Relaxed point defects in TeO3 (Cmcm)

Each is one defect in a periodic cell, named by the atoms that it adds and removes. Nearby atoms may have rearranged, and its site needn't be the most stable one. Unless it was free, the lattice is the bulk crystal's, which may come from another functional.

One O vacancy (O53Te18, charge +2), loosely relaxed in r2SCAN:
71
Lattice="3.5922 -6.1436 -7.2675 3.5922 6.1436 -7.2675 7.1845 0 7.2675" pbc="T T T"
O 5.812 -2.455 -9.262
O 10.736 -0.588 -9.085
O 5.058 3.533 -9.084
O 5.027 1.203 -7.653
O 9.422 1.302 -7.7
O 7.221 2.668 -7.733
Te 5.426 -3.018 -7.568
Te 10.773 0.004 -7.264
Te 5.396 3.058 -7.262
Te 8.986 3.075 -7.127
O 12.144 -1.266 -6.872
O 9.35 -1.238 -6.878
O 5.772 4.91 -6.878
O 7.122 -2.654 -6.806
O 4.958 -1.344 -6.818
O 3.591 3.496 -6.83
O 9.298 -3.565 -5.455
O 3.623 0.581 -5.456
O 10.742 0.625 -5.455
O 5.796 2.587 -5.457
O 8.597 2.514 -5.381
O 3.61 3.503 -4.172
O 7.128 -2.639 -4.08
O 4.957 -1.335 -4.073
O 12.135 -1.255 -4.144
O 10.775 3.51 -4.083
O 2.188 -1.237 -4.011
O 9.356 -1.241 -4.025
O 5.787 4.903 -4.031
O 8.582 4.888 -4.03
Te 8.994 -3.073 -3.632
Te 3.58 0.006 -3.631
Te 10.778 0 -3.642
Te 5.394 3.061 -3.644
Te 8.983 3.063 -3.595
Te 12.566 3.066 -3.637
Te 7.192 6.129 -3.64
O 5.739 -4.874 -3.308
Te 5.429 -3.01 -3.328
O 5.011 1.209 -3.259
O 12.196 1.229 -3.251
O 8.554 -4.885 -3.212
O 3.636 -3.578 -3.24
O 10.806 -3.505 -3.189
O 9.409 1.244 -3.182
O 2.228 1.292 -3.208
O 7.181 2.623 -3.147
O 8.638 -2.587 -1.81
O 3.598 -0.608 -1.809
O 10.838 -0.646 -1.823
O 4.98 3.54 -1.825
O 9.353 3.601 -1.818
O 5.822 -2.44 -1.637
O 7.177 2.601 -0.47
O 8.598 -4.903 -0.383
O 10.814 -3.579 -0.398
O 9.399 1.242 -0.444
O 4.947 1.251 -0.418
O 2.133 1.259 -0.317
Te 8.973 -3.076 0.018
Te 3.592 -0.012 0.026
Te 10.771 0.002 -0.016
Te 5.394 3.07 -0.014
Te 8.981 3.066 -0.041
O 9.385 -1.245 0.383
O 7.202 -2.617 0.541
O 4.97 -1.242 0.506
O 8.598 2.506 1.747
O 9.435 -3.534 1.824
O 3.551 0.639 1.828
Te 8.986 3.073 3.491

One O vacancy (O53Te18, charge +1, atomic moments summing to 0.8 μB), loosely relaxed in r2SCAN:
71
Lattice="3.5922 -6.1436 -7.2675 3.5922 6.1436 -7.2675 7.1845 0 7.2675" pbc="T T T"
O 5.779 -2.51 -9.18
O 10.763 -0.603 -9.081
O 5.04 3.547 -9.079
O 5 1.231 -7.66
O 9.399 1.267 -7.686
O 7.203 2.633 -7.73
Te 5.418 -3.033 -7.447
Te 10.776 0 -7.263
Te 5.395 3.064 -7.262
Te 8.978 3.063 -7.186
O 12.161 -1.254 -6.864
O 9.381 -1.245 -6.87
O 5.791 4.896 -6.866
O 7.173 -2.623 -6.813
O 4.961 -1.281 -6.827
O 3.593 3.516 -6.821
O 9.335 -3.569 -5.455
O 3.576 0.602 -5.454
O 10.76 0.622 -5.452
O 5.772 2.577 -5.453
O 8.604 2.537 -5.412
O 7.174 -2.62 -4.082
O 4.958 -1.278 -4.065
O 12.157 -1.248 -4.099
O 3.604 3.525 -4.129
O 10.768 3.518 -4.09
O 2.179 -1.235 -4.009
O 9.383 -1.245 -4.029
O 5.802 4.891 -4.036
O 8.583 4.884 -4.04
Te 9.002 -3.078 -3.638
Te 3.575 0.01 -3.634
Te 10.778 -0.001 -3.638
Te 5.394 3.064 -3.638
Te 8.978 3.06 -3.612
Te 12.557 3.076 -3.633
Te 7.2 6.126 -3.636
Te 5.415 -3.038 -3.461
O 5.769 -4.909 -3.266
O 8.571 -4.899 -3.227
O 3.599 -3.564 -3.22
O 10.802 -3.524 -3.184
O 4.992 1.232 -3.247
O 9.397 1.243 -3.202
O 12.174 1.241 -3.246
O 2.212 1.279 -3.211
O 7.185 2.612 -3.161
O 8.632 -2.595 -1.818
O 3.603 -0.607 -1.815
O 10.817 -0.625 -1.821
O 5.005 3.545 -1.821
O 9.348 3.588 -1.821
O 5.781 -2.52 -1.725
O 7.192 2.602 -0.465
O 8.578 -4.9 -0.391
O 10.787 -3.565 -0.407
O 2.174 1.237 -0.356
O 4.972 1.241 -0.402
O 9.394 1.256 -0.435
Te 8.967 -3.068 0.008
Te 3.604 -0.018 0.013
Te 10.764 0.008 -0.007
Te 5.407 3.065 -0.006
Te 8.985 3.078 -0.024
O 9.373 -1.239 0.377
O 7.184 -2.618 0.498
O 4.985 -1.253 0.46
O 9.396 -3.53 1.821
O 3.569 0.618 1.823
O 8.614 2.544 1.777
Te 8.988 3.08 3.548

One Te vacancy (O54Te17, charge -6), loosely relaxed in r2SCAN:
71
Lattice="3.5922 -6.1436 -7.2675 3.5922 6.1436 -7.2675 7.1845 0 7.2675" pbc="T T T"
O 5.754 -2.594 -9.11
O 10.791 -0.571 -9.078
O 5.061 3.667 -9.128
O 5.007 1.279 -7.674
O 7.229 2.638 -7.706
O 9.374 1.212 -7.61
Te 5.329 2.976 -7.301
Te 5.324 -2.986 -7.242
Te 10.807 0.003 -7.22
O 12.16 -1.284 -6.898
O 9.385 -1.231 -6.889
O 5.826 4.856 -6.895
O 7.222 -2.63 -6.838
O 4.932 -1.321 -6.795
O 3.6 3.714 -6.849
O 5.054 -3.699 -5.4
O 9.331 -3.602 -5.445
O 10.781 0.563 -5.392
O 3.64 0.701 -5.401
O 8.599 2.623 -5.435
O 5.792 2.652 -5.412
O 9.35 -1.277 -4.157
O 7.173 -2.671 -4.117
O 2.227 -1.279 -4.061
O 12.193 -1.266 -4.12
O 3.609 3.535 -4.074
O 10.771 3.556 -4.11
O 8.551 4.9 -4.083
O 5.024 -1.258 -3.977
O 5.777 4.92 -3.997
Te 3.596 0.058 -3.752
Te 5.371 -3.078 -3.649
Te 8.977 -3.058 -3.643
Te 1.796 3.072 -3.635
Te 5.39 3.058 -3.627
Te 8.998 3.077 -3.622
Te 10.772 -0.056 -3.518
O 8.592 -4.92 -3.273
O 9.344 1.258 -3.293
O 5.816 -4.9 -3.187
O 3.597 -3.555 -3.16
O 10.759 -3.533 -3.196
O 12.143 1.28 -3.21
O 7.195 2.673 -3.154
O 2.174 1.267 -3.15
O 5.018 1.278 -3.111
O 8.576 -2.651 -1.858
O 10.729 -0.699 -1.868
O 3.587 -0.563 -1.879
O 9.314 3.699 -1.87
O 5.768 -2.623 -1.835
O 5.037 3.603 -1.825
O 9.436 1.322 -0.474
O 8.542 -4.855 -0.376
O 10.767 -3.713 -0.421
O 4.983 1.231 -0.381
O 2.207 1.285 -0.372
O 7.146 2.63 -0.432
Te 3.561 -0.002 -0.051
Te 5.388 -3.072 -0.001
Te 9.038 -2.975 0.031
Te 9.044 2.986 -0.028
Te 5.388 3.072 -0.001
O 4.993 -1.212 0.34
O 7.138 -2.64 0.437
O 9.357 -1.277 0.403
O 3.577 0.571 1.808
O 8.613 2.595 1.841
O 9.307 -3.666 1.858
Te 8.98 -3.072 3.632
Te 3.592 0.001 3.633

One Te vacancy (O54Te17, charge -5, atomic moments summing to 0.8 μB), loosely relaxed in r2SCAN:
71
Lattice="3.5922 -6.1436 -7.2675 3.5922 6.1436 -7.2675 7.1845 0 7.2675" pbc="T T T"
O 5.756 -2.59 -9.105
O 10.788 -0.574 -9.077
O 5.065 3.658 -9.117
O 4.873 1.302 -7.657
O 7.203 2.607 -7.691
O 9.376 1.218 -7.615
Te 5.326 -3.007 -7.255
Te 5.325 3.013 -7.289
Te 10.799 -0.001 -7.224
O 12.155 -1.278 -6.891
O 9.378 -1.239 -6.889
O 5.83 4.868 -6.885
O 7.203 -2.621 -6.837
O 4.842 -1.323 -6.835
O 3.597 3.734 -6.84
O 9.325 -3.6 -5.456
O 5.052 -3.675 -5.415
O 10.779 0.566 -5.4
O 3.634 0.695 -5.391
O 5.787 2.648 -5.421
O 8.614 2.621 -5.441
O 9.35 -1.278 -4.161
O 7.174 -2.665 -4.108
O 2.223 -1.279 -4.055
O 12.197 -1.27 -4.126
O 3.61 3.533 -4.07
O 10.771 3.561 -4.102
O 8.555 4.9 -4.074
O 5.021 -1.259 -3.981
O 5.777 4.916 -3.996
Te 3.595 0.058 -3.74
Te 5.371 -3.077 -3.649
Te 8.976 -3.057 -3.645
Te 1.796 3.072 -3.635
Te 5.392 3.057 -3.625
Te 8.997 3.077 -3.621
Te 10.774 -0.057 -3.53
O 8.592 -4.915 -3.274
O 9.347 1.26 -3.288
O 5.813 -4.899 -3.196
O 3.597 -3.56 -3.168
O 10.758 -3.531 -3.201
O 12.145 1.28 -3.214
O 7.194 2.665 -3.162
O 2.171 1.271 -3.145
O 5.019 1.278 -3.109
O 8.58 -2.647 -1.85
O 10.734 -0.695 -1.879
O 3.589 -0.565 -1.87
O 9.316 3.676 -1.855
O 5.752 -2.622 -1.828
O 5.045 3.6 -1.814
O 8.538 -4.867 -0.386
O 10.771 -3.73 -0.429
O 4.993 1.237 -0.382
O 2.212 1.28 -0.38
O 9.533 1.323 -0.435
O 7.168 2.62 -0.433
Te 5.387 -3.073 -0.001
Te 9.04 -3.01 0.02
Te 3.568 0.005 -0.047
Te 9.045 3.009 -0.014
Te 5.388 3.071 -0.001
O 4.988 -1.22 0.345
O 7.161 -2.608 0.422
O 9.485 -1.301 0.386
O 9.302 -3.657 1.847
O 3.58 0.574 1.807
O 8.614 2.591 1.835
Te 8.98 -3.071 3.632
Te 3.592 0.001 3.633

One interstitial O atom (O55Te18, charge -2), loosely relaxed in r2SCAN:
73
Lattice="3.5922 -6.1436 -7.2675 3.5922 6.1436 -7.2675 7.1845 0 7.2675" pbc="T T T"
O 5.037 3.593 -9.157
O 5.769 -2.601 -9.1
O 10.763 -0.612 -9.093
O 4.909 1.237 -7.83
O 7.221 2.61 -7.779
O 9.403 1.241 -7.673
Te 5.398 3.053 -7.391
Te 5.398 -3.079 -7.282
Te 10.788 -0.012 -7.277
Te 8.988 -3.071 -7.24
O 4.984 -1.256 -6.889
O 12.185 -1.252 -6.885
O 7.188 -2.611 -6.816
O 9.402 -1.253 -6.839
O 3.606 3.499 -6.828
O 5.846 4.854 -6.836
O 5.036 -3.573 -5.466
O 3.562 0.58 -5.47
O 10.796 0.605 -5.466
O 6.489 1.141 -5.48
O 5.632 2.226 -5.472
O 8.629 2.659 -5.468
O 9.351 -3.593 -5.445
O 7.195 -2.618 -4.106
O 2.218 -1.27 -4.09
O 4.986 -1.259 -4.051
O 9.397 -1.257 -4.072
O 3.602 3.501 -4.093
O 10.798 3.516 -4.119
O 5.849 4.859 -4.084
O 12.18 -1.257 -4.046
O 8.623 4.912 -4.007
Te 5.4 -3.077 -3.651
Te 8.987 -3.07 -3.64
Te 3.589 -0.021 -3.646
Te 10.79 -0.015 -3.65
Te 9.005 3.072 -3.644
Te 5.399 3.054 -3.542
O 5.798 -4.906 -3.256
O 2.176 1.214 -3.261
O 9.413 1.242 -3.255
O 12.19 1.233 -3.266
O 8.575 -4.889 -3.223
O 3.602 -3.55 -3.214
O 10.778 -3.532 -3.187
O 7.225 2.605 -3.163
O 4.914 1.234 -3.114
O 5.779 -2.585 -1.844
O 8.623 -2.572 -1.836
O 3.554 -0.635 -1.827
O 10.748 -0.642 -1.842
O 9.377 3.543 -1.822
O 5.037 3.606 -1.777
O 10.791 -3.552 -0.476
O 7.183 2.624 -0.462
O 8.585 -4.91 -0.438
O 2.211 1.237 -0.408
O 9.356 1.216 -0.402
O 4.985 1.258 -0.416
Te 5.409 -3.072 -0.023
Te 8.998 -3.09 -0.034
Te 3.609 -0.011 -0.014
Te 10.771 -0.019 -0.025
Te 8.986 3.056 -0.009
O 7.207 -2.632 0.43
O 9.396 -1.273 0.39
O 5.029 -1.233 0.351
O 9.363 -3.599 1.774
O 3.631 0.601 1.802
O 8.604 2.568 1.804
Te 9.001 -3.091 3.573
Te 3.61 -0.007 3.62
Te 8.982 3.052 3.618

One interstitial Te atom (O54Te19, charge +6), loosely relaxed in r2SCAN:
73
Lattice="3.5922 -6.1436 -7.2675 3.5922 6.1436 -7.2675 7.1845 0 7.2675" pbc="T T T"
Te 5.388 -3.068 -10.868
O 5.016 3.652 -9.179
O 5.819 -2.574 -9.075
O 10.772 -0.657 -8.989
O 5.047 1.132 -7.689
O 9.347 1.138 -7.657
O 7.186 2.616 -7.655
Te 5.29 2.944 -7.49
Te 5.348 -3.012 -7.289
Te 9.016 -3.012 -7.16
Te 10.835 -0.02 -7.141
O 5.929 4.832 -6.887
O 7.174 -2.784 -6.771
O 4.951 -1.232 -6.831
O 9.394 -1.211 -6.761
O 12.227 -1.242 -6.775
O 3.641 3.511 -6.795
O 5.015 -3.624 -5.498
O 3.591 0.686 -5.517
O 5.872 2.831 -5.453
O 8.493 2.834 -5.459
Te 7.182 4.324 -5.45
O 9.348 -3.632 -5.408
O 10.783 0.685 -5.391
O 7.192 -2.781 -4.134
O 2.141 -1.241 -4.137
O 4.976 -1.208 -4.143
O 9.419 -1.234 -4.082
O 3.632 3.515 -4.079
O 10.725 3.512 -4.116
O 12.229 -1.238 -4.039
O 5.924 4.844 -4.021
O 8.441 4.833 -4.021
Te 3.533 -0.019 -3.768
Te 5.352 -3.01 -3.746
Te 9.019 -3.012 -3.618
Te 10.831 -0.034 -3.612
Te 9.077 2.947 -3.418
Te 5.289 2.957 -3.42
Te 7.188 -5.915 -3.349
O 7.181 2.63 -3.267
O 5.673 -4.876 -3.196
O 8.714 -4.911 -3.206
O 3.581 -3.457 -3.188
O 5.022 1.139 -3.249
O 9.316 1.133 -3.226
O 2.275 1.266 -3.176
O 12.107 1.306 -3.153
O 10.79 -3.504 -3.14
O 5.749 -2.506 -1.919
O 3.59 -0.657 -1.921
O 8.554 -2.564 -1.832
O 10.773 -0.668 -1.821
O 5.031 3.644 -1.72
O 9.352 3.648 -1.729
O 8.502 -4.878 -0.466
O 10.761 -3.5 -0.502
O 5.095 1.269 -0.452
O 9.441 1.303 -0.485
O 7.193 2.684 -0.452
O 2.053 1.229 -0.422
Te 3.583 0.228 -0.293
Te 5.482 -3.188 -0.22
Te 8.978 -3.067 -0.04
Te 10.72 -0.034 -0.029
Te 8.978 3.062 0.094
O 7.141 -2.631 0.439
O 4.846 -1.302 0.378
O 9.324 -1.239 0.403
O 9.319 -3.619 1.761
O 3.593 0.215 1.815
O 8.64 2.529 1.866
Te 8.981 -3.079 3.534

One interstitial Te atom (O54Te19, charge +4), loosely relaxed in r2SCAN:
73
Lattice="3.5922 -6.1436 -7.2675 3.5922 6.1436 -7.2675 7.1845 0 7.2675" pbc="T T T"
O 5.807 -2.608 -9.137
O 5.049 3.584 -9.076
O 10.737 -0.659 -9.004
O 4.997 1.207 -7.683
O 9.395 1.23 -7.701
O 7.192 2.736 -7.742
Te 5.377 -2.965 -7.368
Te 8.991 -3.021 -7.267
Te 5.364 3.011 -7.283
Te 10.782 0.01 -7.182
Te 9.001 3.023 -7.206
O 7.153 -2.673 -6.817
O 4.959 -1.23 -6.83
O 9.36 -1.218 -6.82
O 12.169 -1.243 -6.824
O 3.602 3.578 -6.828
O 5.823 4.948 -6.847
Te 4.992 -5.715 -5.456
O 5.064 -3.619 -5.455
O 9.25 -3.612 -5.453
O 3.573 0.655 -5.497
O 5.776 2.623 -5.458
O 10.773 0.662 -5.41
O 8.582 2.56 -5.42
O 7.157 -2.674 -4.085
O 2.187 -1.251 -4.065
O 4.969 -1.235 -4.104
O 9.387 -1.23 -4.067
O 12.178 -1.233 -4.052
O 10.774 3.507 -4.092
O 3.606 3.573 -4.112
O 8.634 4.892 -4.062
O 5.814 4.951 -4.06
Te 3.552 0.016 -3.723
Te 8.998 -3.027 -3.636
Te 10.783 0.003 -3.611
Te 5.364 3.015 -3.629
Te 9.001 3.027 -3.611
Te 12.56 3.069 -3.636
O 5.691 -4.995 -3.491
Te 5.381 -2.97 -3.543
Te 7.335 6.076 -3.471
O 4.982 1.2 -3.256
O 8.575 -4.875 -3.186
O 3.615 -3.573 -3.214
O 10.782 -3.523 -3.19
O 9.369 1.219 -3.19
O 12.18 1.246 -3.207
O 2.232 1.274 -3.193
O 7.169 2.719 -3.155
O 3.587 -0.67 -1.906
O 5.806 -2.615 -1.766
O 8.632 -2.572 -1.818
O 10.795 -0.655 -1.817
O 5.01 3.58 -1.83
O 9.326 3.605 -1.821
O 4.97 1.279 -0.466
O 9.392 1.275 -0.457
O 8.578 -4.911 -0.397
O 10.798 -3.589 -0.425
O 7.17 2.624 -0.446
Te 3.744 -0.066 -0.166
O 2.101 1.146 -0.153
Te 8.972 -3.074 0.001
Te 10.734 0.01 -0.032
Te 8.973 3.082 -0.016
O 9.385 -1.255 0.408
O 5.064 -1.236 0.415
O 7.188 -2.638 0.492
O 9.383 -3.584 1.817
O 3.401 0.514 1.814
O 8.62 2.549 1.789
Te 8.97 3.076 3.572

One interstitial Te atom (O54Te19, charge +5, atomic moments summing to 0.9 μB), loosely relaxed in r2SCAN:
73
Lattice="3.5922 -6.1436 -7.2675 3.5922 6.1436 -7.2675 7.1845 0 7.2675" pbc="T T T"
Te 5.388 -3.067 -10.87
O 5.005 3.638 -9.183
O 5.811 -2.557 -9.079
O 10.786 -0.648 -8.981
O 5.024 1.128 -7.708
O 9.364 1.138 -7.658
O 7.186 2.606 -7.652
Te 5.293 2.941 -7.488
Te 5.348 -3.011 -7.292
Te 9.013 -3.008 -7.165
Te 10.84 -0.021 -7.141
O 5.924 4.813 -6.892
O 7.172 -2.77 -6.771
O 4.948 -1.233 -6.829
O 9.398 -1.213 -6.753
O 12.232 -1.242 -6.772
O 3.631 3.492 -6.79
O 5.024 -3.625 -5.496
O 3.593 0.685 -5.519
O 5.866 2.818 -5.453
O 8.499 2.822 -5.46
Te 7.182 4.315 -5.454
O 9.339 -3.633 -5.411
O 10.783 0.681 -5.389
O 4.97 -1.209 -4.152
O 7.195 -2.766 -4.136
O 2.139 -1.241 -4.14
O 9.423 -1.235 -4.084
O 3.619 3.508 -4.076
O 10.735 3.496 -4.116
O 12.23 -1.238 -4.042
O 5.922 4.823 -4.017
O 8.443 4.816 -4.015
Te 3.527 -0.019 -3.768
Te 5.354 -3.005 -3.741
Te 9.018 -3.011 -3.616
Te 10.836 -0.035 -3.609
Te 9.076 2.942 -3.42
Te 5.288 2.957 -3.419
Te 7.19 -5.898 -3.344
O 7.18 2.615 -3.27
O 8.72 -4.885 -3.177
O 5.671 -4.849 -3.167
O 3.581 -3.45 -3.189
O 5.001 1.138 -3.242
O 9.339 1.128 -3.207
O 2.254 1.262 -3.191
O 12.129 1.291 -3.167
O 10.793 -3.491 -3.139
O 5.753 -2.489 -1.921
O 3.576 -0.648 -1.929
O 8.561 -2.55 -1.829
O 10.773 -0.676 -1.819
O 9.365 3.633 -1.723
O 5.026 3.657 -1.718
O 8.518 -4.882 -0.452
O 10.759 -3.496 -0.499
O 2.051 1.254 -0.455
O 5.099 1.294 -0.479
O 9.418 1.287 -0.471
O 7.195 2.697 -0.455
Te 3.583 0.242 -0.296
Te 5.482 -3.186 -0.22
Te 8.979 -3.068 -0.038
Te 10.716 -0.035 -0.03
Te 8.979 3.06 0.094
O 7.153 -2.637 0.434
O 4.851 -1.32 0.373
O 9.326 -1.239 0.408
O 9.332 -3.613 1.763
O 3.592 0.212 1.813
O 8.621 2.532 1.865
Te 8.982 -3.081 3.535

O in place of one Te atom (O55Te17, charge +2, atomic moments summing to 1.8 μB), loosely relaxed in r2SCAN:
72
Lattice="3.5922 -6.1436 -7.2675 3.5922 6.1436 -7.2675 7.1845 0 7.2675" pbc="T T T"
Te 5.377 3.031 -10.867
O 5.835 -2.698 -9.079
O 10.767 -0.613 -9.097
O 4.981 3.512 -9.062
O 4.704 -0.59 -8.339
O 9.348 1.225 -7.711
O 7.102 2.574 -7.692
Te 5.478 -3.288 -7.307
Te 10.746 0.015 -7.309
O 4.234 1.497 -7.26
Te 8.925 3.03 -7.259
Te 5.323 3.195 -7.214
O 9.379 -1.246 -6.863
O 7.184 -2.641 -6.817
O 12.091 -1.201 -6.791
O 3.612 4.004 -6.839
O 5.938 4.897 -6.735
O 3.362 -0.966 -6.203
O 4.986 -3.436 -5.493
O 3.332 0.215 -5.544
O 10.746 0.656 -5.493
O 9.369 -3.558 -5.444
O 8.586 2.542 -5.445
O 5.687 2.553 -5.444
O 7.189 -2.627 -4.071
O 10.773 3.449 -4.107
O 8.56 4.88 -4.094
O 4.977 -1.264 -4.018
O 12.163 -1.262 -4.005
O 9.369 -1.245 -3.983
O 3.602 3.546 -4.046
O 5.803 4.883 -4.031
O 2.14 -1.281 -3.904
Te 10.763 0.015 -3.732
Te 5.394 -3.085 -3.609
Te 8.984 -3.091 -3.616
Te 5.4 3.056 -3.628
Te 8.969 3.063 -3.637
Te 7.194 6.125 -3.645
Te 3.567 -0.072 -3.527
O 5.777 -4.922 -3.298
O 2.189 1.209 -3.262
O 4.939 1.214 -3.292
O 8.571 -4.904 -3.2
O 3.596 -3.56 -3.191
O 10.795 -3.544 -3.194
O 9.383 1.225 -3.194
O 12.173 1.194 -3.205
O 7.181 2.56 -3.188
O 9.271 3.708 -1.863
O 5.732 -2.617 -1.798
O 8.649 -2.574 -1.785
O 5.08 3.539 -1.802
O 3.615 -0.674 -1.747
O 10.767 -0.657 -1.692
O 10.202 1.613 -0.629
O 10.819 -3.305 -0.462
O 8.602 -4.914 -0.407
O 2.188 1.074 -0.391
O 4.994 1.258 -0.441
O 7.301 2.571 -0.418
Te 8.941 -3.103 0.031
Te 5.486 3.061 -0.002
Te 9.095 3.225 -0.019
Te 3.708 -0.044 0.054
O 5.092 -1.26 0.409
O 9.268 -1.123 0.429
O 7.155 -2.671 0.457
O 9.372 -3.554 1.83
O 3.655 0.652 1.819
O 8.777 2.54 1.766
Te 8.993 3.041 3.59

O in place of one Te atom (O55Te17, charge +4, atomic moments summing to 1.7 μB), loosely relaxed in r2SCAN:
72
Lattice="3.5922 -6.1436 -7.2675 3.5922 6.1436 -7.2675 7.1845 0 7.2675" pbc="T T T"
Te 5.385 3.019 -10.877
O 5.814 -2.646 -9.069
O 10.771 -0.635 -9.082
O 4.95 3.4 -9.011
O 4.772 -0.559 -8.418
O 9.34 1.262 -7.731
O 7.126 2.614 -7.703
O 4.342 1.178 -7.569
Te 5.469 -3.252 -7.292
Te 9.021 -3.048 -7.26
Te 10.721 0.052 -7.32
Te 8.959 3.069 -7.258
Te 5.414 3.256 -7.197
O 7.166 -2.579 -6.805
O 9.409 -1.236 -6.833
O 12.155 -1.104 -6.802
O 3.595 3.709 -6.788
O 5.852 4.985 -6.744
O 3.271 -0.924 -6.149
O 9.347 -3.554 -5.454
O 4.982 -3.44 -5.486
O 3.305 0.28 -5.509
O 10.74 0.69 -5.513
O 5.633 2.478 -5.484
O 8.594 2.551 -5.459
O 7.18 -2.606 -4.064
O 3.594 3.541 -4.054
O 10.777 3.464 -4.067
O 5.84 4.853 -4.075
O 4.945 -1.263 -4.034
O 12.162 -1.276 -4.045
O 9.369 -1.246 -4.002
O 8.6 4.881 -3.999
O 2.126 -1.271 -3.834
Te 10.765 0.011 -3.768
Te 5.396 -3.083 -3.603
Te 8.972 -3.087 -3.626
Te 8.965 3.038 -3.648
Te 5.39 3.053 -3.619
Te 7.198 6.131 -3.628
Te 3.571 -0.067 -3.485
O 5.775 -4.923 -3.274
O 4.95 1.214 -3.282
O 12.19 1.183 -3.258
O 8.567 -4.892 -3.18
O 3.593 -3.565 -3.182
O 10.791 -3.544 -3.199
O 2.188 1.216 -3.247
O 9.393 1.217 -3.192
O 7.176 2.544 -3.201
O 5.725 -2.57 -1.794
O 8.659 -2.519 -1.785
O 9.371 3.525 -1.795
O 5.071 3.567 -1.802
O 3.625 -0.671 -1.708
O 10.832 -0.68 -1.71
O 10.329 1.244 -0.665
O 10.811 -3.22 -0.471
O 8.584 -4.9 -0.441
O 2.204 1.124 -0.41
O 4.995 1.286 -0.438
O 7.264 2.618 -0.448
Te 8.934 -3.115 0
Te 8.974 3.297 0.028
Te 3.706 0.005 0.073
O 7.177 -2.619 0.469
O 5.04 -1.253 0.471
O 9.253 -1.035 0.481
O 8.702 2.521 1.747
O 9.386 -3.489 1.804
O 3.657 0.666 1.841
Te 8.989 3.043 3.608

O in place of one Te atom (O55Te17, charge -2, atomic moments summing to 1.7 μB), loosely relaxed in r2SCAN:
72
Lattice="3.5922 -6.1436 -7.2675 3.5922 6.1436 -7.2675 7.1845 0 7.2675" pbc="T T T"
O 5.782 -2.576 -9.082
O 10.813 -0.603 -9.071
O 5.07 3.607 -9.095
O 4.865 1.282 -7.7
O 7.219 2.589 -7.713
O 9.396 1.226 -7.642
Te 5.38 2.986 -7.277
Te 8.977 3.063 -7.271
Te 5.379 -2.987 -7.241
Te 10.792 -0.009 -7.245
O 9.403 -1.251 -6.868
O 12.187 -1.264 -6.895
O 5.797 4.855 -6.878
O 7.221 -2.601 -6.815
O 4.859 -1.287 -6.813
O 3.573 3.555 -6.801
O 9.36 -3.607 -5.468
O 5.074 -3.612 -5.421
O 10.828 0.587 -5.435
O 3.689 0.733 -5.351
O 5.804 2.601 -5.428
O 8.635 2.598 -5.448
O 12.228 -1.306 -4.174
O 7.21 -2.635 -4.08
O 9.4 -1.272 -4.147
O 3.632 3.517 -4.067
O 10.791 3.552 -4.076
O 2.235 -1.233 -4.04
O 5.04 -1.25 -3.974
O 5.829 4.884 -4.012
O 8.617 4.888 -3.978
Te 9.017 -3.055 -3.665
Te 3.639 0.05 -3.675
Te 5.405 -3.071 -3.633
Te 1.821 -3.042 -3.625
Te 10.841 -0.061 -3.596
Te 5.419 3.044 -3.622
Te 9.016 3.038 -3.628
Te 1.83 3.062 -3.611
O 9.42 1.224 -3.275
O 12.228 1.267 -3.317
O 5.825 -4.905 -3.214
O 8.595 -4.886 -3.235
O 3.616 -3.529 -3.184
O 10.79 -3.548 -3.199
O 7.226 2.617 -3.166
O 2.211 1.267 -3.133
O 5.052 1.261 -3.104
O 10.871 -0.721 -1.921
O 5.792 -2.612 -1.809
O 8.623 -2.552 -1.834
O 3.597 -0.588 -1.833
O 9.403 3.438 -1.784
O 5.07 3.587 -1.81
O 10.757 -3.56 -0.459
O 8.945 1.005 -0.46
O 7.19 2.671 -0.469
O 8.577 -4.891 -0.4
O 4.986 1.236 -0.382
O 2.196 1.282 -0.352
Te 8.99 -3.06 -0.033
Te 3.569 -0.007 -0.015
O 9.801 -0.005 0.018
Te 8.993 3.041 0.042
Te 5.388 3.067 0
O 4.988 -1.247 0.385
O 8.907 -1.003 0.428
O 7.184 -2.684 0.475
O 9.386 -3.449 1.785
O 3.616 0.57 1.823
O 8.632 2.5 1.827
Te 3.618 -0.008 3.645

O in place of one Te atom (O55Te17, charge -4), loosely relaxed in r2SCAN:
72
Lattice="3.5922 -6.1436 -7.2675 3.5922 6.1436 -7.2675 7.1845 0 7.2675" pbc="T T T"
O 5.738 -2.61 -9.088
O 10.815 -0.606 -9.066
O 5.086 3.685 -9.12
O 5.003 1.287 -7.714
O 7.262 2.679 -7.729
O 9.371 1.214 -7.614
Te 8.936 -3.05 -7.28
Te 5.376 2.968 -7.299
Te 5.303 -3.076 -7.24
Te 10.783 -0.004 -7.237
O 12.152 -1.28 -6.882
O 9.364 -1.228 -6.877
O 5.822 4.843 -6.875
O 7.159 -2.586 -6.839
O 4.537 -1.529 -6.78
O 3.572 3.592 -6.843
O 9.322 -3.609 -5.486
O 8.632 2.637 -5.453
O 5.122 -3.764 -5.391
O 10.834 0.576 -5.426
O 5.832 2.644 -5.412
O 3.833 0.763 -5.274
O 9.392 -1.281 -4.201
O 12.222 -1.313 -4.158
O 7.201 -2.657 -4.108
O 2.293 -1.248 -4.067
O 3.634 3.514 -4.065
O 10.803 3.58 -4.095
O 5.066 -1.271 -3.966
O 5.817 4.903 -3.99
O 8.603 4.903 -4.022
Te 9.004 -3.056 -3.686
Te 5.408 -3.1 -3.646
Te 1.825 -3.043 -3.618
Te 10.817 -0.061 -3.573
Te 3.675 0.051 -3.647
Te 1.832 3.044 -3.626
Te 5.423 3.046 -3.623
Te 9.029 3.065 -3.641
O 8.605 -4.9 -3.256
O 10.784 -3.56 -3.251
O 9.39 1.248 -3.333
O 12.197 1.275 -3.289
O 5.843 -4.913 -3.159
O 3.622 -3.549 -3.171
O 7.234 2.662 -3.157
O 2.202 1.244 -3.143
O 5.075 1.281 -3.026
O 8.641 -2.585 -1.879
O 10.757 -0.712 -1.92
O 5.824 -2.626 -1.829
O 3.631 -0.605 -1.827
O 5.044 3.623 -1.82
O 9.357 3.578 -1.831
O 9.233 1.249 -0.696
O 10.774 -3.882 -0.474
O 8.533 -4.879 -0.409
O 2.239 1.236 -0.378
O 4.97 1.253 -0.375
O 7.139 2.675 -0.439
Te 5.427 -3.068 -0.011
Te 9.08 -3.062 -0.043
Te 3.597 -0.029 -0.002
Te 8.994 3.023 -0.009
O 7.202 -2.685 0.445
O 5.051 -1.21 0.369
O 9.678 0.084 0.422
O 8.813 -0.836 0.521
O 9.385 -3.514 1.822
O 3.616 0.559 1.829
O 8.664 2.489 1.804
Te 3.619 -0.003 3.653
